Relaxed structures: I-42d CuBSe2(110) on P63/mmc MoTe2(0001)

3 cells of CuBSe2(110) on 10 of MoTe2(0001), with [001] along [5-4-10]; the film is strained by +5.0% and −3.8% in the plane and +0.4% along its normal. The learned potential PET-MAD placed the film on the substrate, for up to three pairs of terminations. DFT then relaxed up to 6 Å on each side of the interface, with the rest of the substrate held and the rest of the film rigid, and the same atoms of each slab alone.

The interface (30 B, 30 Cu, 40 Mo, 60 Se and 80 Te atoms), relaxed in r2SCAN+rVV10:
240
Lattice="-1.7729 9.2123 0 -10.6375 -6.1415 0 0 0 60.48" pbc="T T F"
Te -8.87 -5.118 7.391
Te -10.642 -2.047 7.391
Te -7.097 -2.047 7.391
Te -3.551 -2.047 7.391
Te -8.87 1.024 7.391
Te -5.324 1.024 7.391
Te -1.778 1.024 7.391
Te -7.097 4.094 7.391
Te -3.551 4.094 7.391
Te -1.778 7.165 7.391
Mo -10.644 -4.094 9.181
Mo -7.099 -4.094 9.181
Mo -8.871 -1.023 9.181
Mo -5.326 -1.023 9.181
Mo -1.78 -1.023 9.181
Mo -10.644 2.048 9.181
Mo -7.099 2.048 9.181
Mo -3.553 2.048 9.181
Mo -5.326 5.119 9.181
Mo -1.78 5.119 9.181
Te -8.87 -5.118 10.975
Te -10.643 -2.047 10.975
Te -7.098 -2.047 10.975
Te -3.552 -2.047 10.975
Te -8.87 1.024 10.975
Te -5.325 1.024 10.975
Te -1.779 1.024 10.975
Te -7.098 4.094 10.975
Te -3.552 4.094 10.975
Te -1.779 7.165 10.975
Te -10.637 -4.094 14.453
Te -7.092 -4.094 14.453
Te -8.865 -1.024 14.453
Te -5.319 -1.024 14.453
Te -1.773 -1.024 14.453
Te -10.637 2.047 14.453
Te -7.092 2.047 14.453
Te -3.546 2.047 14.453
Te -5.319 5.118 14.453
Te -1.773 5.118 14.453
Mo -8.865 -5.118 16.248
Mo -10.637 -2.047 16.248
Mo -7.092 -2.047 16.248
Mo -3.546 -2.047 16.248
Mo -8.865 1.024 16.248
Mo -5.319 1.024 16.248
Mo -1.773 1.024 16.248
Mo -7.092 4.094 16.248
Mo -3.546 4.094 16.248
Mo -1.773 7.165 16.248
Te -10.637 -4.094 18.043
Te -7.092 -4.094 18.043
Te -8.865 -1.024 18.043
Te -5.319 -1.024 18.043
Te -1.773 -1.024 18.043
Te -10.637 2.047 18.043
Te -7.092 2.047 18.043
Te -3.546 2.047 18.043
Te -5.319 5.118 18.043
Te -1.773 5.118 18.043
Te -8.865 -5.118 21.572
Te -10.637 -2.047 21.572
Te -7.092 -2.047 21.572
Te -3.546 -2.047 21.572
Te -8.865 1.024 21.572
Te -5.319 1.024 21.572
Te -1.773 1.024 21.572
Te -7.092 4.094 21.572
Te -3.546 4.094 21.572
Te -1.773 7.165 21.572
Mo -10.637 -4.094 23.368
Mo -7.092 -4.094 23.368
Mo -8.865 -1.024 23.368
Mo -5.319 -1.024 23.368
Mo -1.773 -1.024 23.368
Mo -10.637 2.047 23.368
Mo -7.092 2.047 23.368
Mo -3.546 2.047 23.368
Mo -5.319 5.118 23.368
Mo -1.773 5.118 23.368
Te -8.865 -5.118 25.163
Te -10.637 -2.047 25.163
Te -7.092 -2.047 25.163
Te -3.546 -2.047 25.163
Te -8.865 1.024 25.163
Te -5.319 1.024 25.163
Te -1.773 1.024 25.163
Te -7.092 4.094 25.163
Te -3.546 4.094 25.163
Te -1.773 7.165 25.163
Te -10.662 -4.096 28.63
Te -7.112 -4.104 28.627
Te -8.877 -1.022 28.629
Te -5.322 -1.02 28.62
Te -1.781 -1.025 28.633
Te -10.646 2.047 28.625
Te -7.105 2.044 28.632
Te -3.563 2.042 28.632
Te -5.342 5.115 28.625
Te -1.783 5.114 28.623
Mo -8.897 -5.123 30.42
Mo -10.655 -2.051 30.423
Mo -3.563 -2.051 30.418
Mo -7.089 -2.048 30.404
Mo -8.879 1.031 30.426
Mo -5.337 1.017 30.426
Mo -1.793 1.025 30.431
Mo -7.112 4.088 30.427
Mo -3.564 4.097 30.411
Mo -1.771 7.158 30.415
Te -10.662 -4.089 32.222
Te -7.13 -4.089 32.197
Te -8.852 -1.033 32.186
Te -5.327 -1.032 32.223
Te -7.106 2.044 32.223
Te -10.651 2.051 32.228
Te -3.573 2.062 32.213
Te -5.335 5.115 32.204
Te -1.796 5.114 32.211
Te -3.545 8.168 32.193
Se -10.414 -0.751 35.345
Se -2.698 0.295 35.349
Se -7.417 4.37 35.325
Se -10.064 -5.241 35.924
Se -7.131 -0.11 35.901
Se -4.156 5.009 35.912
Cu -4.705 -0.697 36.146
Cu -9.414 3.401 36.16
Cu -1.765 4.407 36.173
B -8.798 -1.272 36.272
B -1.097 -0.256 36.282
B -5.816 3.837 36.269
Cu -7.907 5.377 37.434
Se -8.439 -2.805 37.49
Cu -10.863 0.255 37.453
Cu -3.186 1.286 37.455
Se -5.481 2.308 37.494
Se -2.527 7.426 37.5
B -10.005 -4.159 37.674
B -7.056 0.96 37.663
B -4.097 6.077 37.672
Se -4.276 -2.284 37.859
Se -9.004 1.809 37.864
Se -1.319 2.826 37.873
Se -9.585 -5.351 39.35
Se -6.633 -0.232 39.341
Se -3.679 4.883 39.347
B -4.709 -1.139 39.532
B -9.436 2.957 39.535
B -1.752 3.98 39.536
Cu -8.602 -1.621 39.59
Cu -5.653 3.497 39.591
Cu -2.693 8.617 39.593
Se -10.868 -0.756 39.674
Se -3.187 0.267 39.673
Se -7.916 4.367 39.668
Se -4.646 -2.301 41.242
Se -9.374 1.793 41.242
Se -1.691 2.817 41.242
Cu -10.064 -4.201 41.36
B -10.896 0.401 41.41
Cu -7.109 0.916 41.36
B -3.213 1.424 41.41
B -7.941 5.519 41.41
Cu -4.154 6.034 41.36
Se -8.104 -2.804 41.592
Se -5.149 2.314 41.592
Se -2.194 7.432 41.592
Se -10.472 -0.761 43.088
Se -2.789 0.262 43.088
Se -7.517 4.357 43.088
B -8.535 -1.647 43.273
Cu -4.756 -1.132 43.32
Cu -9.484 2.962 43.32
B -5.58 3.471 43.273
Cu -1.801 3.986 43.32
B -2.625 8.589 43.273
Se -9.97 -5.369 43.438
Se -7.015 -0.251 43.438
Se -4.06 4.867 43.438
Se -8.487 -2.813 44.987
Se -5.533 2.305 44.987
Se -2.578 7.423 44.987
Cu -10.951 0.405 45.105
Cu -3.268 1.428 45.105
Cu -7.996 5.523 45.105
B -10.009 -4.205 45.154
B -7.055 0.912 45.154
B -4.1 6.03 45.154
Se -4.263 -2.292 45.336
Se -8.991 1.802 45.336
Se -1.308 2.826 45.336
Se -9.585 -5.367 46.832
Se -6.63 -0.249 46.832
Se -3.675 4.869 46.832
B -4.693 -1.135 47.018
B -9.421 2.96 47.018
B -1.739 3.983 47.018
Cu -8.597 -1.644 47.064
Cu -5.642 3.474 47.064
Cu -2.687 8.592 47.064
Se -10.856 -0.763 47.182
Se -3.174 0.26 47.182
Se -7.901 4.355 47.182
Se -4.65 -2.3 48.75
Se -9.378 1.795 48.75
Se -1.695 2.818 48.75
Cu -10.056 -4.183 48.828
Cu -7.101 0.935 48.828
Cu -4.146 6.053 48.828
B -10.908 0.399 48.886
B -3.225 1.423 48.886
B -7.953 5.517 48.886
Se -8.103 -2.783 49.075
Se -5.148 2.335 49.075
Se -2.193 7.453 49.075
Se -10.488 -0.75 50.555
Se -2.805 0.274 50.555
Se -7.533 4.368 50.555
B -8.531 -1.594 50.762
B -5.576 3.524 50.762
B -2.621 8.642 50.762
Se -9.914 -5.349 50.939
Se -6.959 -0.231 50.939
Se -4.004 4.887 50.939
Cu -4.639 -1.288 50.971
Cu -9.367 2.807 50.971
Cu -1.684 3.83 50.971
B -10.237 -3.842 52.203
Cu -6.137 -3.208 52.197
Cu -10.864 0.886 52.197
B -7.282 1.276 52.203
Cu -3.182 1.91 52.197
B -4.327 6.394 52.203
Se -8.575 -2.671 52.511
Se -5.62 2.447 52.511
Se -2.666 7.565 52.511
Se -4.159 -2.273 53.12
Se -8.886 1.822 53.12
Se -1.204 2.845 53.12

The strained slab of I-42d CuBSe2(110) alone (30 B, 30 Cu and 60 Se atoms), relaxed in r2SCAN+rVV10:
120
Lattice="-1.7729 9.2123 0 -10.6375 -6.1415 0 0 0 32" pbc="T T F"
Se -10.385 -0.751 7.065
Se -2.703 0.273 7.065
Se -7.43 4.367 7.065
Se -10.072 -5.228 7.706
Se -7.117 -0.11 7.705
Se -4.162 5.008 7.705
B -8.795 -1.27 8.038
Cu -4.666 -0.663 8.004
B -1.113 -0.247 8.038
Cu -9.393 3.432 8.005
B -5.84 3.848 8.038
Cu -1.711 4.455 8.004
Cu -10.866 0.24 9.198
Cu -3.183 1.264 9.198
Cu -7.911 5.358 9.198
Se -8.453 -2.794 9.281
Se -5.498 2.324 9.281
Se -2.543 7.442 9.281
B -10.015 -4.154 9.458
B -7.061 0.963 9.458
B -4.106 6.082 9.458
Se -4.29 -2.294 9.66
Se -9.017 1.801 9.661
Se -1.335 2.824 9.66
Se -9.601 -5.347 11.136
Se -6.646 -0.229 11.136
Se -3.691 4.889 11.136
B -4.726 -1.138 11.326
B -9.453 2.956 11.326
B -1.771 3.98 11.326
Cu -8.619 -1.613 11.385
Cu -5.664 3.505 11.385
Cu -2.71 8.623 11.385
Se -10.888 -0.751 11.454
Se -3.206 0.273 11.454
Se -7.934 4.367 11.454
Se -4.667 -2.301 13.032
Se -9.395 1.794 13.032
Se -1.712 2.817 13.032
Cu -10.085 -4.201 13.149
Cu -7.13 0.917 13.149
Cu -4.175 6.035 13.149
B -10.917 0.402 13.199
B -3.234 1.425 13.199
B -7.962 5.519 13.199
Se -8.125 -2.803 13.381
Se -5.17 2.315 13.381
Se -2.215 7.433 13.381
Se -10.492 -0.76 14.877
Se -2.81 0.263 14.877
Se -7.537 4.358 14.877
B -8.556 -1.646 15.062
Cu -4.776 -1.131 15.109
Cu -9.504 2.963 15.109
B -5.601 3.472 15.062
Cu -1.822 3.987 15.109
B -2.646 8.59 15.062
Se -9.99 -5.368 15.227
Se -7.035 -0.251 15.227
Se -4.081 4.867 15.227
Se -8.508 -2.812 16.776
Se -5.553 2.305 16.776
Se -2.598 7.423 16.776
B -10.03 -4.205 16.944
Cu -10.971 0.405 16.894
B -7.075 0.913 16.944
Cu -3.289 1.429 16.894
Cu -8.016 5.524 16.894
B -4.12 6.031 16.944
Se -4.284 -2.291 17.126
Se -9.011 1.803 17.126
Se -1.329 2.826 17.126
Se -9.606 -5.367 18.622
Se -6.651 -0.249 18.622
Se -3.696 4.869 18.622
B -4.714 -1.134 18.807
B -9.442 2.96 18.807
B -1.759 3.984 18.807
Cu -8.618 -1.643 18.854
Cu -5.663 3.475 18.854
Cu -2.708 8.593 18.854
Se -10.877 -0.762 18.972
Se -3.194 0.261 18.972
Se -7.922 4.356 18.972
Se -4.67 -2.299 20.539
Se -9.398 1.796 20.539
Se -1.716 2.819 20.539
Cu -10.076 -4.182 20.617
Cu -7.121 0.936 20.617
Cu -4.167 6.054 20.617
B -10.929 0.4 20.675
B -3.246 1.423 20.675
B -7.974 5.518 20.675
Se -8.124 -2.782 20.864
Se -5.169 2.336 20.864
Se -2.214 7.454 20.864
Se -10.509 -0.749 22.344
Se -2.826 0.275 22.344
Se -7.554 4.369 22.344
B -8.552 -1.593 22.552
B -5.597 3.525 22.552
B -2.642 8.643 22.552
Se -9.934 -5.348 22.728
Se -6.98 -0.231 22.728
Se -4.025 4.887 22.728
Cu -4.66 -1.287 22.76
Cu -9.388 2.808 22.76
Cu -1.705 3.831 22.76
B -10.258 -3.842 23.992
Cu -6.157 -3.207 23.986
Cu -10.885 0.887 23.986
B -7.303 1.276 23.992
Cu -3.203 1.911 23.986
B -4.348 6.394 23.992
Se -8.596 -2.671 24.3
Se -5.641 2.447 24.3
Se -2.686 7.565 24.3
Se -4.179 -2.272 24.909
Se -8.907 1.823 24.909
Se -1.224 2.846 24.909
